Relaxed structures: R-3c AlF3(10-14) on R-3m CuRhO2(10-14)

2 cells of AlF3(10-14) on 3 of CuRhO2(10-14), with [20-2-1] along [20-2-1]; the film is strained by −3.2% and −3.9% in the plane and +1.2% along its normal. The learned potential PET-MAD placed the film on the substrate, for up to three pairs of terminations. DFT then relaxed up to 6 Å on each side of the interface, with the rest of the substrate held and the rest of the film rigid, and the same atoms of each slab alone.

The interface (32 Al, 30 Cu, 96 F, 60 O and 30 Rh atoms), relaxed in r2SCAN+rVV10:
248
Lattice="0 6.7063 0 -9.2158 0 0 0 0 57.6" pbc="T T F"
O -6.147 3.309 7.206
O -3.075 3.309 7.206
O -0.003 3.309 7.206
Rh -7.684 3.411 8.298
Rh -4.612 3.411 8.298
Rh -1.54 3.411 8.298
Cu -7.682 1.103 8.891
Cu -4.61 1.103 8.891
Cu -1.538 1.103 8.891
O -7.681 6.052 9.324
O -4.609 6.052 9.324
O -1.537 6.052 9.324
O -6.147 3.777 9.634
O -3.075 3.777 9.634
O -0.003 3.777 9.634
Rh -6.145 5.554 10.504
Rh -3.073 5.554 10.504
Rh -0.001 5.554 10.504
Cu -6.148 2.244 10.64
Cu -3.076 2.244 10.64
Cu -0.004 2.244 10.64
O -6.144 0.627 11.53
O -3.072 0.627 11.53
O -0.001 0.627 11.53
O -7.68 5.114 11.826
O -4.608 5.114 11.826
O -1.536 5.114 11.826
Rh -7.68 0.21 12.791
Rh -4.608 0.21 12.791
Rh -1.536 0.21 12.791
Cu -7.68 3.563 12.791
Cu -4.608 3.563 12.791
Cu -1.536 3.563 12.791
O -7.68 2.011 13.758
O -4.608 2.011 13.758
O -1.536 2.011 13.758
O -6.144 6.521 14.081
O -3.072 6.521 14.081
O 0 6.521 14.081
Rh -6.144 1.617 15.048
Rh -3.072 1.617 15.048
Rh 0 1.617 15.048
Cu -6.144 4.97 15.048
Cu -3.072 4.97 15.048
Cu 0 4.97 15.048
O -6.144 3.418 16.015
O -3.072 3.418 16.015
O 0 3.418 16.015
O -7.68 1.222 16.339
O -4.608 1.222 16.339
O -1.536 1.222 16.339
Rh -7.68 3.024 17.306
Rh -4.608 3.024 17.306
Rh -1.536 3.024 17.306
Cu -7.68 6.377 17.306
Cu -4.608 6.377 17.306
Cu -1.536 6.377 17.306
O -7.68 4.825 18.273
O -4.608 4.825 18.273
O -1.536 4.825 18.273
O -6.144 2.629 18.597
O -3.072 2.629 18.597
O 0 2.629 18.597
Cu -6.144 1.078 19.564
Cu -3.072 1.078 19.564
Cu 0 1.078 19.564
Rh -6.144 4.431 19.564
Rh -3.072 4.431 19.564
Rh 0 4.431 19.564
O -6.144 6.233 20.531
O -3.072 6.233 20.531
O 0 6.233 20.531
O -7.68 4.036 20.855
O -4.608 4.036 20.855
O -1.536 4.036 20.855
Cu -7.68 2.485 21.822
Cu -4.608 2.485 21.822
Cu -1.536 2.485 21.822
Rh -7.68 5.838 21.822
Rh -4.608 5.838 21.822
Rh -1.536 5.838 21.822
O -7.68 0.933 22.789
O -4.608 0.933 22.789
O -1.536 0.933 22.789
O -6.144 5.444 23.112
O -3.072 5.444 23.112
O 0 5.444 23.112
Rh -6.148 0.534 24.071
Rh -3.071 0.534 24.073
Rh -0.002 0.557 24.076
Cu -6.112 3.886 24.095
Cu -3.108 3.888 24.101
Cu -0.01 3.914 24.103
O -0.008 2.363 25.05
O -6.134 2.322 25.058
O -3.095 2.324 25.068
O -4.612 0.043 25.304
O -7.689 0.145 25.353
O -1.532 0.141 25.352
Cu -4.649 5.097 26.053
Cu -1.463 5.234 26.225
Cu -7.76 5.251 26.25
Rh -4.623 1.781 26.352
Rh -7.69 1.92 26.364
Rh -1.534 1.92 26.367
O -4.649 3.582 27.054
O -7.764 3.733 27.279
O -1.488 3.725 27.263
O -6.183 1.334 27.537
O -3.063 1.373 27.544
O -9.207 1.489 27.527
Rh -6.125 4.154 28.341
Rh -3.148 4.191 28.285
Cu -2.533 6.617 28.438
Rh -0.028 4.441 28.451
Cu -6.725 6.591 28.484
Cu -0.023 0.321 28.885
O -4.598 4.362 29.364
O -1.876 5.208 29.491
O -7.453 5.186 29.56
F -1.569 2.171 29.765
F -7.29 2.28 29.953
F -5.364 6.471 30.371
F -0.256 6.453 30.714
F -2.512 0.539 31.327
Al -6.587 5.574 31.257
Al -1.72 5.589 31.31
Al -1.74 2.16 31.443
F -6.005 3.842 31.375
Al -6.58 2.154 31.484
F -1.184 3.865 31.491
F -7.245 0.525 31.612
F -3.259 5.068 32.198
F -5.064 1.702 32.25
F -7.965 5.01 32.331
F -0.368 1.667 32.365
F -2.797 2.501 32.808
F -5.612 5.795 32.841
F -7.382 2.547 32.998
F -1.036 5.864 32.981
F -3.6 0.313 33.817
Al -4.199 1.977 33.843
F -4.763 3.653 33.813
Al -4.178 5.333 33.776
F -0.206 3.645 33.926
Al -8.802 5.33 33.886
F -8.196 0.304 33.957
Al -8.791 1.978 33.954
F -5.627 1.49 34.819
F -1.025 1.456 34.846
F -2.773 4.845 34.819
F -7.384 4.807 34.855
F -3.3 2.277 35.379
F -5.075 5.622 35.36
F -0.458 5.624 35.439
F -7.934 2.288 35.474
F -7.083 0.1 36.383
F -2.475 0.1 36.383
Al -6.489 1.777 36.383
Al -1.881 1.777 36.383
F -5.895 3.454 36.382
F -1.287 3.454 36.382
Al -6.49 5.13 36.383
Al -1.882 5.13 36.383
F -5.072 1.309 37.375
F -0.464 1.309 37.375
F -7.907 4.661 37.373
F -3.299 4.661 37.373
F -7.375 2.108 37.916
F -2.767 2.108 37.916
F -5.605 5.459 37.916
F -0.997 5.459 37.916
Al -8.793 1.638 38.906
Al -4.186 1.638 38.906
F -4.779 3.315 38.906
F -0.171 3.315 38.906
Al -8.793 4.992 38.906
Al -4.185 4.992 38.906
F -8.199 6.669 38.906
F -3.591 6.669 38.906
F -5.603 1.17 39.896
F -0.995 1.17 39.896
F -7.376 4.524 39.898
F -2.768 4.524 39.898
F -7.909 1.968 40.44
F -3.301 1.968 40.44
F -5.071 5.323 40.439
F -0.463 5.323 40.439
Al -6.489 1.501 41.429
Al -1.881 1.501 41.429
F -5.895 3.178 41.429
F -1.287 3.178 41.429
Al -6.49 4.853 41.43
Al -1.882 4.853 41.43
F -7.083 6.53 41.429
F -2.475 6.53 41.429
F -5.072 1.032 42.421
F -0.464 1.032 42.421
F -7.907 4.385 42.42
F -3.299 4.385 42.42
F -7.375 1.831 42.962
F -2.767 1.831 42.962
F -5.605 5.183 42.963
F -0.997 5.183 42.963
Al -8.793 1.362 43.953
Al -4.186 1.362 43.953
F -4.779 3.039 43.952
F -0.171 3.039 43.952
Al -8.793 4.716 43.953
Al -4.185 4.716 43.953
F -8.199 6.393 43.952
F -3.591 6.393 43.952
F -5.628 0.884 44.934
F -1.02 0.884 44.934
F -7.353 4.206 44.926
F -2.745 4.206 44.926
F -7.94 1.648 45.52
F -3.332 1.648 45.52
F -5.051 5.034 45.508
F -0.443 5.034 45.508
Al -6.519 1.167 46.479
Al -1.912 1.167 46.479
F -5.88 2.824 46.46
F -1.272 2.824 46.46
Al -6.463 4.513 46.475
Al -1.855 4.513 46.475
F -7.083 6.187 46.469
F -2.475 6.187 46.469
F -5.109 0.615 47.388
F -0.501 0.615 47.388
F -7.88 3.97 47.406
F -3.272 3.97 47.406
F -7.364 1.452 48.069
F -2.756 1.452 48.069
F -5.606 4.786 48.062
F -0.998 4.786 48.062
Al -8.871 0.927 48.926
Al -4.264 0.927 48.926
F -4.807 2.626 48.878
F -0.199 2.626 48.878
Al -8.725 4.281 48.947
Al -4.117 4.281 48.947
F -8.181 5.983 48.88
F -3.573 5.983 48.88
F -5.087 0.586 50.331
F -0.479 0.586 50.331
F -7.919 3.942 50.352
F -3.311 3.942 50.352

The strained slab of R-3c AlF3(10-14) alone (32 Al and 96 F atoms), relaxed in r2SCAN+rVV10:
128
Lattice="0 6.7063 0 -9.2158 0 0 0 0 33.6" pbc="T T F"
F -2.921 2.515 6.732
F -7.689 2.55 6.845
F -5.47 5.884 6.788
F -0.813 5.898 6.826
F -7.158 0.438 8.066
F -2.535 0.436 8.062
Al -2.005 2.147 8.058
Al -6.661 2.153 8.082
F -5.931 3.787 8.053
F -1.311 3.797 8.075
Al -6.443 5.502 8.07
Al -1.814 5.508 8.083
F -5.141 1.633 8.927
F -0.512 1.633 8.935
F -7.944 4.986 8.941
F -3.332 4.988 8.93
F -7.441 2.454 9.633
F -2.849 2.451 9.582
F -5.622 5.798 9.604
F -1.014 5.811 9.626
F -8.233 0.243 10.54
F -3.627 0.246 10.525
Al -8.874 1.909 10.533
Al -4.266 1.911 10.516
F -4.836 3.601 10.53
F -0.232 3.598 10.536
Al -8.806 5.262 10.532
Al -4.194 5.263 10.523
F -5.68 1.406 11.483
F -1.07 1.398 11.488
F -7.389 4.755 11.483
F -2.784 4.757 11.487
F -7.98 2.204 12.087
F -3.369 2.199 12.076
F -5.088 5.552 12.082
F -0.48 5.558 12.088
F -7.128 0.027 13.043
F -2.52 0.027 13.043
Al -6.534 1.704 13.043
Al -1.926 1.704 13.043
F -5.94 3.381 13.043
F -1.333 3.381 13.043
Al -6.535 5.057 13.044
Al -1.927 5.057 13.044
F -5.117 1.236 14.035
F -0.509 1.236 14.035
F -7.953 4.588 14.034
F -3.345 4.588 14.034
F -7.42 2.035 14.576
F -2.813 2.035 14.576
F -5.65 5.386 14.577
F -1.042 5.386 14.577
Al -8.839 1.565 15.567
Al -4.231 1.565 15.567
F -4.824 3.242 15.566
F -0.216 3.242 15.566
Al -8.838 4.919 15.566
Al -4.23 4.919 15.566
F -8.244 6.596 15.566
F -3.636 6.596 15.566
F -5.649 1.097 16.557
F -1.041 1.097 16.557
F -7.421 4.451 16.558
F -2.813 4.451 16.558
F -7.954 1.895 17.1
F -3.346 1.895 17.1
F -5.117 5.25 17.099
F -0.509 5.25 17.099
Al -6.534 1.428 18.09
Al -1.926 1.428 18.09
F -5.94 3.104 18.089
F -1.333 3.104 18.089
Al -6.535 4.78 18.09
Al -1.927 4.78 18.09
F -7.128 6.457 18.09
F -2.52 6.457 18.09
F -5.117 0.959 19.082
F -0.509 0.959 19.082
F -7.953 4.312 19.08
F -3.345 4.312 19.08
F -7.42 1.758 19.623
F -2.813 1.758 19.623
F -5.65 5.11 19.623
F -1.042 5.11 19.623
Al -8.839 1.289 20.613
Al -4.231 1.289 20.613
F -4.824 2.966 20.613
F -0.216 2.966 20.613
Al -8.838 4.643 20.613
Al -4.23 4.643 20.613
F -8.244 6.319 20.613
F -3.636 6.319 20.613
F -5.673 0.811 21.594
F -1.066 0.811 21.594
F -7.399 4.133 21.586
F -2.791 4.133 21.586
F -7.985 1.575 22.18
F -3.377 1.575 22.18
F -5.096 4.961 22.169
F -0.488 4.961 22.169
Al -6.565 1.094 23.139
Al -1.957 1.094 23.139
F -5.925 2.751 23.12
F -1.317 2.751 23.12
Al -6.508 4.44 23.135
Al -1.901 4.44 23.135
F -7.128 6.114 23.129
F -2.52 6.114 23.129
F -5.154 0.542 24.049
F -0.546 0.542 24.049
F -7.925 3.897 24.067
F -3.317 3.897 24.067
F -7.409 1.378 24.73
F -2.801 1.378 24.73
F -5.651 4.713 24.722
F -1.043 4.713 24.722
F -4.853 2.553 25.539
F -0.245 2.553 25.539
F -8.226 5.91 25.54
F -3.618 5.91 25.54
Al -8.917 0.854 25.587
Al -4.309 0.854 25.587
Al -8.77 4.208 25.607
Al -4.162 4.208 25.607
F -5.133 0.512 26.991
F -0.525 0.512 26.991
F -7.965 3.869 27.013
F -3.357 3.869 27.013
